Relaxed point defects in In12Ga4Ir2O15 (Pnn2)

Each is one defect in a periodic cell, named by the atoms that it adds and removes. Nearby atoms may have rearranged, and its site needn't be the most stable one. Unless it was free, the lattice is the bulk crystal's, which may come from another functional.

Ga in place of one In atom (Ga17In47Ir8O60, charge +2), loosely relaxed in r2SCAN:
132
Lattice="-6.834 0 7.4884 6.834 0 7.4884 0 19.6225 0" pbc="T T T"
In 0.146 7.43 1.615
O 1.502 11.071 1.65
In 0.177 2.491 1.719
In -0.19 12.387 1.668
In -0.188 17.262 1.935
O -1.605 5.777 2.033
O 1.584 13.871 2.017
O 1.768 1.227 2.265
O -0.081 3.715 3.606
Ga -1.605 4.868 3.645
In 1.76 5.034 3.621
Ir 1.81 7.694 3.648
In -3.236 9.721 3.645
Ga 1.603 0.076 3.706
O -2.337 1.371 3.712
O -3.209 3.864 3.673
In 0.301 9.994 3.665
Ir -1.791 11.925 3.662
In -1.82 14.565 3.669
Ga 1.549 14.705 3.683
O 3.122 15.762 3.695
O 0.032 15.864 3.684
O 3.006 18.479 3.717
O 0.018 18.713 3.717
Ga -1.971 19.214 3.717
O 1.693 1.249 5.144
In 3.556 2.38 5.35
O -1.588 5.789 5.254
O 1.579 13.802 5.3
In -3.299 2.41 5.398
In -3.644 17.059 5.438
In 0.106 2.648 5.485
In 3.54 7.148 5.529
In -3.277 7.176 5.518
In 3.3 17.12 5.476
In -0.141 17.166 5.487
O -1.938 18.413 5.483
In -3.548 12.245 5.609
In 3.286 12.247 5.608
In 0.154 7.424 5.689
O 1.512 11.035 5.653
In -0.181 12.365 5.658
O -5.029 3.966 5.813
O 1.811 3.981 5.793
O -1.88 15.672 5.793
O 5.05 15.698 5.777
O -1.705 8.524 5.97
O 5.107 8.523 5.96
Ga 6.332 19.427 7.07
In 0.256 0.144 7.328
Ir 5.186 2.02 7.403
Ir -1.584 2.115 7.403
In 5.212 4.73 7.409
In -1.643 4.775 7.408
Ga -5.036 4.924 7.402
Ga 1.792 4.912 7.399
O -6.623 5.934 7.401
O 0.212 5.938 7.403
O -3.495 6.043 7.398
O 3.347 6.008 7.401
O 1.118 8.439 7.395
O -5.762 8.465 7.398
Ga -1.814 9.716 7.395
Ga 5.02 9.716 7.391
Ga -5.357 10.245 7.405
Ga 1.492 10.226 7.398
O -3.376 10.729 7.405
O 3.461 10.734 7.398
O -0.457 10.967 7.401
O 6.359 10.991 7.404
O -3.395 13.624 7.407
O 3.487 13.619 7.397
O -0.294 13.729 7.408
O 6.561 13.767 7.412
Ga -1.867 14.753 7.408
Ga 4.973 14.794 7.41
In -5.224 14.862 7.431
In 1.614 14.865 7.399
Ir 1.619 17.526 7.42
Ir -5.362 17.578 7.408
In -2.897 19.41 7.409
In 3.417 19.553 7.584
O -1.697 8.517 8.813
O 5.119 8.515 8.809
O -5.015 3.948 8.979
O 1.821 3.977 9.005
O -1.907 15.676 9.021
O 5.007 15.682 9.042
In 0.159 7.429 9.103
O 1.516 11.03 9.143
In -0.175 12.358 9.149
In -3.544 12.236 9.199
In 3.296 12.236 9.19
In 0.139 2.606 9.297
In -3.277 7.185 9.277
In 3.543 7.169 9.267
In -0.184 17.183 9.287
O -1.979 18.421 9.346
In -3.261 2.4 9.433
In 3.213 17.045 9.422
In -3.679 17.069 9.424
In 3.595 2.423 9.492
O -1.599 5.784 9.543
O 1.594 13.79 9.504
O 4.865 18.433 9.46
O 1.748 1.241 9.675
Ga 1.595 0.086 11.128
O -2.277 1.385 11.136
O -3.215 3.845 11.145
Ga -1.617 4.859 11.149
Ir 1.809 7.7 11.149
In 0.298 9.995 11.148
Ir -1.787 11.926 11.147
In -1.847 14.563 11.12
Ga 1.549 14.663 11.132
O 0.038 15.832 11.087
O 0.019 18.696 11.068
Ga -1.924 19.228 11.129
O -0.08 3.718 11.167
In 1.756 5.045 11.161
In -3.221 9.715 11.186
O 3.117 15.724 11.169
O 2.935 18.448 11.197
O 1.707 1.257 12.555
O -1.601 5.768 12.763
O 1.565 13.866 12.813
In -0.085 17.15 12.805
O -1.787 18.494 12.946
In 0.133 2.563 13.056
In 0.142 7.428 13.18
O 1.502 11.067 13.155
In -0.194 12.386 13.151

Ga in place of one In atom (Ga17In47Ir8O60, charge +1, atomic moments summing to 0.7 μB), loosely relaxed in r2SCAN:
132
Lattice="-6.834 0 7.4884 6.834 0 7.4884 0 19.6225 0" pbc="T T T"
In 0.151 7.424 1.622
O 1.498 11.049 1.661
In -0.191 12.381 1.667
In 0.16 2.573 1.765
In -0.161 17.25 1.942
O -1.598 5.787 2.035
O 1.571 13.831 2.02
O 1.737 1.291 2.287
O -0.078 3.74 3.639
O -3.204 3.855 3.643
Ga -1.615 4.872 3.645
In 1.777 5.045 3.645
In -3.233 9.721 3.644
O 2.925 18.461 3.646
Ga 1.577 0.096 3.694
O -2.329 1.364 3.673
Ir 1.81 7.701 3.666
In 0.296 9.997 3.663
Ir -1.792 11.92 3.663
In -1.819 14.565 3.664
Ga 1.536 14.684 3.672
O 3.116 15.726 3.663
O 0.037 15.863 3.687
O -0.007 18.73 3.738
Ga -1.987 19.202 3.715
O 1.713 1.26 5.139
O -1.596 5.799 5.251
O 1.574 13.794 5.298
In -3.269 2.405 5.363
In 3.58 2.37 5.373
In -3.669 17.039 5.427
In 3.23 17.058 5.406
In 0.126 2.631 5.511
In -3.283 7.183 5.52
In 3.55 7.166 5.529
In -0.172 17.191 5.503
O -1.983 18.408 5.483
In -3.557 12.241 5.608
In 3.281 12.239 5.612
In 0.155 7.431 5.692
O 1.502 11.03 5.663
In -0.189 12.366 5.663
O -5.014 3.98 5.803
O 1.821 3.986 5.801
O -1.878 15.658 5.788
O 5.02 15.665 5.778
O -1.707 8.521 5.985
O 5.122 8.521 5.981
In 0.288 0.141 7.404
Ir 5.263 2.008 7.403
Ir -1.588 2.118 7.398
In 5.211 4.721 7.399
In -1.644 4.772 7.399
Ga -5.034 4.927 7.396
Ga 1.796 4.923 7.397
O -6.621 5.937 7.399
O 0.211 5.944 7.398
O 3.35 6.023 7.399
O -3.494 6.051 7.398
O 1.104 8.443 7.404
O -5.748 8.453 7.405
Ga -1.821 9.718 7.405
Ga 5.014 9.718 7.404
Ga -5.36 10.237 7.411
Ga 1.483 10.229 7.411
O -3.386 10.722 7.41
O 3.449 10.718 7.409
O -0.465 10.966 7.41
O 6.36 10.98 7.408
O -3.393 13.602 7.407
O 3.476 13.599 7.407
O -0.297 13.721 7.41
O 6.56 13.745 7.409
Ga -1.877 14.747 7.406
Ga 4.972 14.773 7.409
In -5.228 14.884 7.409
In 1.607 14.861 7.402
Ir 1.629 17.511 7.404
Ir -5.34 17.608 7.401
In -3.001 19.426 7.412
In 3.67 19.416 7.428
O -1.702 8.521 8.825
O 5.126 8.519 8.824
O -5.01 3.987 8.995
O 1.822 3.985 8.997
O -1.891 15.665 9.023
O 5.017 15.666 9.04
In 0.155 7.428 9.109
O 1.505 11.03 9.154
In -3.556 12.243 9.207
In 3.282 12.243 9.205
In -0.187 12.365 9.158
In 0.129 2.632 9.286
In -3.285 7.186 9.278
In 3.548 7.171 9.27
In -0.181 17.193 9.302
O -1.99 18.418 9.324
In -3.262 2.404 9.44
In 3.585 2.371 9.433
In 3.213 17.043 9.415
In -3.676 17.052 9.391
O -1.598 5.795 9.542
O 1.578 13.789 9.515
O 4.883 18.407 9.458
O 1.713 1.246 9.646
Ga 1.576 0.089 11.1
O -2.32 1.367 11.135
Ga -1.614 4.87 11.149
In 1.776 5.043 11.15
Ir 1.81 7.701 11.141
In -1.826 14.565 11.142
Ga 1.531 14.677 11.139
O 0.031 15.858 11.117
O -0.01 18.728 11.062
Ga -1.977 19.205 11.107
O -0.077 3.735 11.16
O -3.203 3.855 11.158
In -3.229 9.719 11.163
In 0.289 9.994 11.153
Ir -1.794 11.922 11.156
O 3.114 15.715 11.158
O 2.915 18.448 11.177
O 1.735 1.293 12.498
O -1.595 5.788 12.757
O 1.565 13.829 12.792
In -0.161 17.23 12.862
O -1.927 18.412 12.852
In 0.155 2.567 13.03
In 0.152 7.426 13.183
O 1.497 11.048 13.157
In -0.192 12.382 13.15
Ga -0.042 -0.002 14.881

Ir in place of one O atom (Ga16In48Ir9O59, charge +1, atomic moments summing to 1.7 μB), loosely relaxed in r2SCAN:
132
Lattice="-6.834 0 7.4884 6.834 0 7.4884 0 19.6225 0" pbc="T T T"
In 0.137 7.451 1.521
In 0.049 12.112 1.748
In 0.115 2.62 1.787
In -0.132 17.218 1.885
O -1.604 5.82 2.057
O 1.598 13.828 2.076
O 1.699 1.306 2.269
In 1.747 5.059 3.602
Ir 1.772 7.756 3.611
In -1.789 14.572 3.615
Ga 1.587 0.104 3.685
O -2.319 1.372 3.677
O -0.09 3.775 3.656
O -3.217 3.863 3.66
Ga -1.637 4.884 3.657
In -3.266 9.754 3.663
Ir -1.79 11.929 3.67
Ga 1.556 14.728 3.697
O 3.139 15.755 3.695
O 0.049 15.868 3.68
O 2.953 18.491 3.69
O 0.028 18.724 3.686
Ga -1.944 19.208 3.687
In 0.149 10.017 3.956
O 1.696 1.297 5.105
O -1.614 5.832 5.252
O 1.583 13.82 5.318
In -3.283 2.391 5.376
In 3.55 2.393 5.374
In -3.598 17.061 5.433
O -1.915 18.413 5.433
O 4.932 18.396 5.42
In 0.109 2.638 5.534
In 3.403 7.083 5.547
In -3.318 7.207 5.525
In 3.243 17.079 5.45
In -0.138 17.201 5.484
In -3.556 12.301 5.606
In 3.254 12.295 5.604
In 0.113 7.384 5.674
O 1.472 11.061 5.696
In -0.203 12.459 5.694
O -5.029 4.012 5.794
O 1.796 4.022 5.791
O 4.957 8.586 5.819
O 5.025 15.625 5.815
O -1.829 15.652 5.787
O -1.707 8.533 5.982
O -5.865 8.376 7.184
Ga -5.417 10.151 7.192
O 1.133 8.45 7.349
Ga 4.982 9.717 7.336
O -3.425 10.684 7.335
O 6.39 10.917 7.344
In -6.688 0.079 7.398
In 0.154 0.095 7.403
Ir -1.628 2.124 7.407
Ir 5.201 2.107 7.412
In 5.171 4.74 7.446
In -1.677 4.771 7.417
Ga -5.059 4.948 7.391
Ga 1.758 4.896 7.418
O -6.67 5.927 7.36
O 0.193 5.957 7.39
O 3.301 6.027 7.413
O -3.527 6.094 7.407
Ga -1.82 9.734 7.402
Ga 1.472 10.245 7.425
O 3.447 10.748 7.398
O -0.482 10.997 7.433
O -3.357 13.614 7.434
O 3.475 13.599 7.421
O -0.281 13.759 7.435
Ga 5.015 14.727 7.449
Ga -1.863 14.804 7.429
In 1.628 14.907 7.446
Ir -5.211 17.532 7.426
Ir 1.623 17.544 7.429
In -3.144 19.453 7.404
In 3.675 19.458 7.428
O 6.576 13.653 7.488
In -5.253 14.889 7.462
O 5.11 8.471 8.684
O -1.649 8.54 8.813
O -5.048 4.032 9.002
O 1.787 3.996 9.024
In 0.182 7.43 9.072
O 5.008 15.649 9.057
O -1.84 15.666 9.068
O 1.514 11.045 9.168
In 3.32 12.264 9.2
In -3.565 12.362 9.249
In -0.173 12.415 9.165
In 0.102 2.612 9.295
In 3.542 7.185 9.272
In -3.262 7.257 9.261
In -3.276 2.372 9.449
In -3.605 17.1 9.425
In 3.232 17.081 9.421
In -0.134 17.218 9.374
O -1.912 18.423 9.425
O 4.92 18.409 9.431
In 3.554 2.37 9.455
O -1.628 5.831 9.539
O 1.595 13.798 9.538
Ir -4.762 10.001 9.586
O 1.693 1.288 9.747
O -3.242 3.87 11.141
Ga -1.653 4.876 11.125
In 1.768 5.044 11.144
Ir 1.801 7.708 11.113
In 0.368 10.038 11.096
Ga 1.591 0.095 11.168
O -2.305 1.382 11.165
O -0.106 3.774 11.157
Ir -1.755 11.966 11.181
In -1.808 14.615 11.175
Ga 1.566 14.695 11.165
O 3.143 15.725 11.163
O 0.058 15.852 11.168
O 2.951 18.475 11.175
O 0.031 18.715 11.17
Ga -1.939 19.213 11.173
In -2.899 9.642 11.478
O 1.696 1.294 12.585
O -1.669 5.828 12.725
O 1.584 13.805 12.801
In 0.109 2.631 13.03
In 0.032 7.346 13.036
O 1.492 11.036 13.008
In -0.126 17.191 12.967
In -0.177 12.434 13.173

Ir in place of one O atom (Ga16In48Ir9O59, charge +3), loosely relaxed in r2SCAN:
132
Lattice="-6.834 0 7.4884 6.834 0 7.4884 0 19.6225 0" pbc="T T T"
In 0.097 7.406 1.572
In -0.284 12.47 1.664
In 0.114 2.632 1.803
In -0.148 17.215 1.872
O -1.555 5.846 2.077
O 1.504 13.741 2.057
O 1.695 1.293 2.231
In 1.774 5.058 3.623
Ir 1.83 7.814 3.573
O 3.075 15.72 3.644
Ga 1.585 0.107 3.663
O -2.299 1.386 3.665
O -0.064 3.791 3.668
O -3.199 3.877 3.659
Ga -1.617 4.874 3.665
In -3.141 9.685 3.709
In 0.308 10.154 3.74
Ir -1.792 11.945 3.685
In -1.838 14.616 3.676
Ga 1.496 14.708 3.684
O 0.012 15.86 3.668
O 2.941 18.48 3.659
O 0.026 18.72 3.673
Ga -1.939 19.221 3.669
O 1.712 1.302 5.077
O -1.573 5.845 5.25
O 1.557 13.801 5.302
In -3.257 2.387 5.373
In 3.569 2.38 5.368
In -3.623 17.099 5.409
In 3.198 17.09 5.403
O -1.926 18.415 5.415
O 4.897 18.41 5.41
In 0.128 2.628 5.538
In -3.292 7.155 5.537
In -3.607 12.383 5.522
In -0.148 17.23 5.473
In 3.347 7.047 5.614
In 0.117 7.403 5.619
In 3.258 12.361 5.623
O 1.527 11.043 5.654
In -0.198 12.419 5.691
O 4.965 15.635 5.738
O -5.003 4.016 5.815
O 1.821 4.028 5.787
O -1.707 8.587 5.848
O -1.876 15.64 5.773
O 4.889 8.572 5.966
O 1.264 8.415 7.274
O -6.193 8.479 7.254
Ga -5.446 10.133 7.284
In -6.681 0.091 7.442
In 0.191 0.115 7.434
Ir -1.611 2.123 7.419
Ir 5.21 2.107 7.418
In 5.198 4.727 7.429
In -1.636 4.76 7.432
Ga -5.024 4.946 7.412
Ga 1.768 4.861 7.43
O -6.635 5.93 7.388
O 0.228 5.959 7.36
O -3.493 6.106 7.438
Ga -1.77 9.667 7.362
Ga 1.527 10.224 7.381
O 3.501 10.766 7.409
O -0.478 10.969 7.387
O -3.4 13.554 7.42
O 3.444 13.614 7.423
O -0.317 13.734 7.419
O 6.506 13.74 7.387
Ga -1.898 14.78 7.405
Ga 4.928 14.815 7.395
In -5.271 14.921 7.367
In 1.58 14.912 7.443
Ir -5.233 17.534 7.408
Ir 1.615 17.535 7.416
In -3.125 19.453 7.395
In 3.689 19.452 7.399
O 3.315 6.004 7.458
Ga 5.045 9.721 7.479
O 6.436 11.008 7.497
O -3.478 10.42 7.62
O -1.488 8.433 8.693
O 5.091 8.555 8.905
O -5.035 4.053 9.034
In 0.306 7.377 9.038
O -1.884 15.637 9.043
O 4.986 15.649 9.043
O 1.781 3.995 9.05
O 1.491 11.019 9.123
In -0.194 12.385 9.13
In 3.262 12.25 9.216
In 0.089 2.61 9.328
In -3.109 7.241 9.297
In 3.547 7.153 9.311
In -3.618 12.399 9.28
In -0.156 17.221 9.348
In -3.279 2.378 9.44
In 3.547 2.362 9.45
In -3.631 17.101 9.399
In 3.223 17.104 9.403
O -1.927 18.411 9.41
O 4.919 18.418 9.411
O 1.554 13.773 9.527
O -1.554 5.795 9.569
Ir -4.352 9.817 9.567
O 1.683 1.269 9.718
In 0.403 9.989 11.027
O -2.306 1.384 11.146
O -3.228 3.878 11.15
In -1.853 14.625 11.132
Ga 1.52 14.731 11.116
O 3.103 15.736 11.147
O 0.002 15.849 11.138
Ga 1.584 0.098 11.158
O -0.089 3.766 11.195
Ga -1.634 4.861 11.162
In 1.773 5.027 11.176
Ir 1.82 7.704 11.16
Ir -1.775 11.938 11.161
O 2.95 18.483 11.153
O 0.022 18.715 11.16
Ga -1.949 19.217 11.155
In -2.867 9.66 11.771
O 1.723 1.305 12.562
O 1.532 13.813 12.746
O -1.685 5.843 12.754
In -0.154 17.23 12.94
In 0.141 2.614 13.057
In 0.024 7.328 13.059
In -0.177 12.402 13.149
O 1.536 11.077 13.16

Ir in place of one O atom (Ga16In48Ir9O59, charge -1), loosely relaxed in r2SCAN:
132
Lattice="-6.834 0 7.4884 6.834 0 7.4884 0 19.6225 0" pbc="T T T"
In 0.265 7.619 1.478
In 0.11 2.618 1.8
In 0.023 12.093 1.75
In -0.131 17.209 1.889
O -1.649 5.775 2.073
Ir 1.72 10.051 2.125
O 1.602 13.847 2.069
O 1.699 1.303 2.278
In 1.738 5.053 3.611
In -1.785 14.563 3.601
Ga 1.591 0.101 3.694
O -2.334 1.363 3.686
O -0.11 3.75 3.675
O -3.235 3.845 3.681
Ga -1.654 4.884 3.68
Ir 1.776 7.697 3.658
Ir -1.84 11.953 3.676
Ga 1.566 14.711 3.685
O 3.148 15.756 3.698
O 0.053 15.873 3.684
O 2.954 18.487 3.695
O 0.028 18.729 3.694
Ga -1.946 19.203 3.695
In -0.026 9.929 3.992
O 1.703 1.296 5.111
O -1.65 5.809 5.283
O 1.584 13.834 5.318
In -3.289 2.397 5.388
In 3.553 2.408 5.384
In -3.595 17.041 5.445
O -1.916 18.404 5.436
O 4.937 18.397 5.428
In 3.477 7.136 5.534
In 3.253 17.063 5.456
In -0.14 17.184 5.49
In 0.115 2.636 5.555
In -3.356 7.253 5.555
In -3.538 12.337 5.616
In 3.27 12.283 5.585
In 0.126 7.354 5.683
O 1.49 11.071 5.698
In -0.187 12.435 5.664
O -5.039 4.022 5.819
O 1.805 3.996 5.816
O 5.049 8.564 5.821
O 5.026 15.641 5.821
O -1.826 15.654 5.806
O -1.689 8.515 5.971
O -5.627 8.355 7.083
Ga -5.309 10.19 7.211
O -3.313 10.75 7.185
Ga 5.006 9.724 7.293
O 6.387 10.92 7.279
In -6.695 0.077 7.398
In 0.136 0.082 7.416
Ir -1.632 2.116 7.418
Ir 5.202 2.112 7.42
In -1.688 4.778 7.415
Ga 1.787 4.925 7.416
Ga -5.072 4.973 7.415
O 0.197 5.94 7.399
O -6.665 5.971 7.385
O 3.322 6.046 7.414
O -3.524 6.086 7.42
O 1.114 8.453 7.36
Ga -1.797 9.74 7.374
Ga 1.485 10.246 7.418
O 3.458 10.732 7.389
O -0.441 10.984 7.424
O -3.365 13.619 7.448
O 3.477 13.607 7.404
O -0.273 13.742 7.425
Ga 5.028 14.715 7.441
Ga -1.864 14.765 7.438
In 1.625 14.893 7.439
Ir -5.209 17.533 7.432
Ir 1.624 17.544 7.428
In -3.161 19.454 7.412
In 3.668 19.465 7.424
In 5.183 4.773 7.487
O 6.583 13.665 7.482
In -5.236 14.867 7.507
O 5.16 8.45 8.626
O -1.679 8.534 8.785
O -5.05 4.009 9.002
O 1.8 3.994 9.015
O 5.008 15.657 9.046
In 0.168 7.447 9.068
O -1.825 15.671 9.059
O 1.539 11.05 9.158
In -3.606 12.17 9.237
In 3.333 12.261 9.17
In -0.169 12.388 9.165
In 0.111 2.625 9.288
In 3.588 7.223 9.288
In -3.275 7.26 9.294
In -3.597 17.084 9.427
In 3.233 17.076 9.421
In -0.129 17.204 9.379
O -1.907 18.417 9.434
O 4.921 18.405 9.441
In -3.278 2.377 9.457
In 3.552 2.383 9.462
O -1.618 5.815 9.536
O 1.603 13.818 9.523
O 1.694 1.291 9.753
O -3.233 3.858 11.144
Ga -1.647 4.879 11.129
In 1.771 5.062 11.141
Ir 1.789 7.706 11.097
In 0.252 10.014 11.149
Ga 1.592 0.1 11.177
O -2.315 1.372 11.173
O -0.1 3.764 11.155
In 3.419 9.836 11.175
Ir -1.746 11.959 11.171
In -1.802 14.58 11.15
Ga 1.569 14.685 11.165
O 3.147 15.734 11.161
O 0.069 15.865 11.165
O 2.947 18.476 11.182
O 0.033 18.724 11.177
Ga -1.937 19.208 11.18
In -3.131 9.747 11.323
O 1.69 1.303 12.593
O -1.634 5.8 12.737
O 1.596 13.838 12.816
In 0.108 2.652 13.044
In 0.051 7.359 13.045
O 1.527 11.038 12.984
In -0.123 17.171 12.973
In -0.159 12.423 13.16

Ir in place of one O atom (Ga16In48Ir9O59, charge -3), loosely relaxed in r2SCAN:
132
Lattice="-6.834 0 7.4884 6.834 0 7.4884 0 19.6225 0" pbc="T T T"
In 0.264 7.589 1.45
In 0.078 2.589 1.791
In 0.057 11.988 1.802
In -0.135 17.218 1.873
O -1.672 5.74 2.057
Ir 1.803 9.95 2.13
O 1.605 13.824 2.069
O 1.689 1.295 2.277
In 1.729 5.065 3.529
In -1.765 14.547 3.562
Ga 1.582 0.101 3.694
O -2.385 1.349 3.676
O -0.129 3.726 3.656
O -3.247 3.828 3.671
Ga -1.665 4.885 3.678
Ir 1.762 7.635 3.666
Ir -1.848 11.964 3.672
Ga 1.566 14.697 3.676
O 3.142 15.766 3.689
O 0.063 15.884 3.668
O 2.945 18.489 3.691
O 0.016 18.736 3.685
Ga -1.962 19.201 3.687
In -0.093 9.805 3.942
O 1.683 1.287 5.117
O -1.67 5.787 5.274
O 1.586 13.853 5.319
In -3.326 2.403 5.386
In 3.53 2.436 5.363
In -3.597 17.026 5.436
In 3.25 17.058 5.45
O -1.926 18.403 5.422
O 4.932 18.399 5.414
In 0.102 2.663 5.547
In -0.146 17.178 5.479
In 3.406 7.126 5.553
In -3.344 7.284 5.622
In 3.303 12.307 5.588
In 0.043 7.493 5.691
O 1.551 11.1 5.718
In -3.478 12.36 5.659
In -0.172 12.362 5.651
O -5.085 3.972 5.781
O 1.827 3.961 5.81
O 4.971 8.599 5.76
O -1.819 15.67 5.809
O 5.028 15.659 5.821
O -1.773 8.115 6.763
O -5.813 8.375 7.04
Ga -5.244 10.155 7.244
O -3.18 10.818 7.213
In -6.681 0.091 7.342
O -6.701 5.928 7.345
Ga 5.037 9.72 7.272
O 6.41 10.922 7.306
In 0.137 0.1 7.391
Ir -1.646 2.127 7.398
Ir 5.179 2.098 7.399
In -1.719 4.839 7.402
Ga -5.119 4.932 7.382
Ga 1.796 4.917 7.394
O 0.228 5.926 7.361
O -3.601 5.993 7.385
O 3.333 6.022 7.42
O 1.304 8.417 7.369
Ga 1.533 10.237 7.41
O 3.506 10.755 7.399
O -0.38 10.962 7.417
O 3.483 13.63 7.407
O -0.27 13.739 7.406
Ga 5.058 14.693 7.425
Ga -1.849 14.772 7.437
In 1.625 14.887 7.419
Ir -5.208 17.535 7.424
Ir 1.618 17.55 7.417
In -3.158 19.456 7.408
In 3.655 19.468 7.408
In 5.163 4.764 7.484
O -3.361 13.66 7.466
O 6.607 13.659 7.453
In -5.243 14.85 7.51
Ga -1.762 9.747 7.678
O 5.156 8.413 8.57
O -5.091 3.955 8.967
O 1.803 3.982 8.997
In 0.244 7.377 9.038
O 5.019 15.67 9.017
In -3.292 7.599 9.11
O -1.812 15.698 9.05
O 1.555 11.049 9.152
In -3.582 12.123 9.238
In 3.363 12.237 9.157
In -0.15 12.403 9.16
In 0.09 2.657 9.265
In 3.592 7.247 9.298
O -1.243 8.912 9.312
In -3.298 2.394 9.431
In 3.529 2.391 9.446
In -3.6 17.08 9.418
In 3.231 17.065 9.404
In -0.132 17.216 9.369
O -1.921 18.428 9.426
O 4.91 18.402 9.439
O -1.629 5.919 9.465
O 1.608 13.839 9.506
O 1.664 1.304 9.753
In 0.12 9.91 10.912
Ga -1.69 4.97 11.048
O -0.149 3.803 11.113
O -3.236 3.874 11.095
Ir 1.817 7.683 11.122
O 3.162 15.739 11.145
Ga 1.581 0.102 11.167
O -2.335 1.379 11.16
In 1.772 5.065 11.16
Ir -1.735 11.994 11.177
In -1.791 14.587 11.16
Ga 1.58 14.681 11.158
O 0.09 15.885 11.158
O 2.928 18.471 11.171
O 0.018 18.732 11.163
Ga -1.949 19.217 11.172
In 3.326 9.883 11.281
In -3.124 9.744 11.402
O 1.64 1.284 12.6
O -1.671 5.814 12.7
O 1.623 13.857 12.811
In 0.04 2.662 12.983
In -0.007 7.369 12.984
In -0.124 17.166 12.966
O 1.633 11.053 13.069
In -0.093 12.35 13.143

Ir in place of one O atom (Ga16In48Ir9O59, charge +2, atomic moments summing to 0.9 μB), loosely relaxed in r2SCAN:
132
Lattice="-6.834 0 7.4884 6.834 0 7.4884 0 19.6225 0" pbc="T T T"
In -0.022 7.427 1.58
In -0.242 12.493 1.705
In 0.108 2.632 1.777
In -0.125 17.196 1.886
O -1.628 5.829 2.037
O 1.574 13.701 2.085
O 1.692 1.308 2.24
Ir 1.77 7.795 3.523
In -3.148 9.677 3.519
O -0.089 3.787 3.639
Ga -1.64 4.879 3.645
In 1.748 5.064 3.569
Ga 1.597 0.099 3.655
O -2.286 1.382 3.662
O -3.218 3.866 3.657
In 0.307 10.13 3.728
Ir -1.769 11.927 3.704
In -1.815 14.595 3.729
Ga 1.558 14.68 3.7
O 3.123 15.718 3.66
O 0.06 15.831 3.684
O 2.956 18.477 3.664
O 0.044 18.705 3.668
Ga -1.921 19.214 3.664
O 1.695 1.286 5.08
O -1.592 5.852 5.222
O 1.61 13.786 5.327
In -3.264 2.381 5.368
In 3.546 2.379 5.362
In -3.597 17.095 5.423
In 3.227 17.082 5.415
O -1.898 18.406 5.408
O 4.92 18.412 5.414
In 0.107 2.623 5.51
In -3.278 7.22 5.52
In -0.123 17.206 5.477
In 3.255 7.085 5.588
In 0.115 7.411 5.62
O 1.582 11.005 5.625
In -3.559 12.24 5.629
In 3.329 12.325 5.651
In -0.138 12.391 5.699
O -5.029 4.014 5.809
O 1.792 4.018 5.767
O 4.714 8.612 5.84
O -1.838 15.64 5.802
O 4.999 15.658 5.77
O -1.67 8.561 5.953
O 1.316 8.394 7.293
Ga -5.657 10.16 7.331
In -6.689 0.079 7.438
In 0.185 0.102 7.412
Ir -1.613 2.123 7.408
Ir 5.198 2.11 7.407
In 5.177 4.738 7.392
In -1.659 4.764 7.406
Ga 1.736 4.852 7.407
Ga -5.049 4.979 7.39
O -6.647 5.982 7.358
O 0.203 5.964 7.357
O 3.28 5.992 7.417
O -3.499 6.102 7.403
Ga -1.723 9.702 7.42
Ga 5.084 9.653 7.418
Ga 1.601 10.21 7.386
O 3.532 10.773 7.411
O -0.377 10.953 7.401
O -3.354 13.559 7.449
O 3.494 13.625 7.442
O -0.268 13.719 7.434
O 6.568 13.8 7.436
Ga -1.851 14.757 7.431
Ga 4.973 14.828 7.424
In -5.191 14.91 7.388
Ir -5.207 17.537 7.423
Ir 1.633 17.533 7.424
In 3.691 19.447 7.405
In -3.124 19.451 7.409
O 6.323 11.137 7.51
In 1.618 14.902 7.451
O -3.351 10.59 7.628
O -1.499 8.47 8.773
O 1.771 4 9.035
O -5.053 4.051 8.996
In 0.277 7.387 9.05
O 4.907 8.597 8.971
O -1.835 15.643 9.057
O 5.007 15.656 9.077
O 1.56 11 9.151
In 3.313 12.258 9.215
In -0.134 12.364 9.157
In 0.091 2.614 9.312
In 3.437 7.102 9.277
In -3.146 7.238 9.269
Ir -4.462 9.751 9.349
In -3.524 12.325 9.295
In -3.278 2.376 9.432
In 3.548 2.367 9.446
In -3.597 17.085 9.408
In 3.245 17.089 9.416
In -0.125 17.213 9.365
O -1.903 18.409 9.417
O 4.938 18.418 9.406
O 1.607 13.777 9.543
O -1.584 5.793 9.556
O 1.689 1.281 9.726
O -2.316 1.379 11.145
O -3.253 3.868 11.132
In 0.385 10.022 11.112
Ga 1.599 0.095 11.153
O -0.113 3.768 11.185
Ga -1.663 4.863 11.152
In 1.756 5.03 11.205
Ir 1.784 7.703 11.174
Ir -1.711 11.96 11.196
In -1.797 14.612 11.152
Ga 1.569 14.695 11.158
O 3.137 15.736 11.172
O 0.064 15.848 11.163
O 2.967 18.485 11.157
O 0.038 18.715 11.166
Ga -1.936 19.214 11.16
In -2.969 9.703 11.603
O 1.72 1.302 12.561
O -1.74 5.847 12.74
O 1.615 13.792 12.793
In 0.126 2.605 13.042
In -0.078 7.341 13.01
In -0.128 17.219 12.955
O 1.501 11.033 13.21
In -0.155 12.469 13.178
O 0.075 8.651 14.702
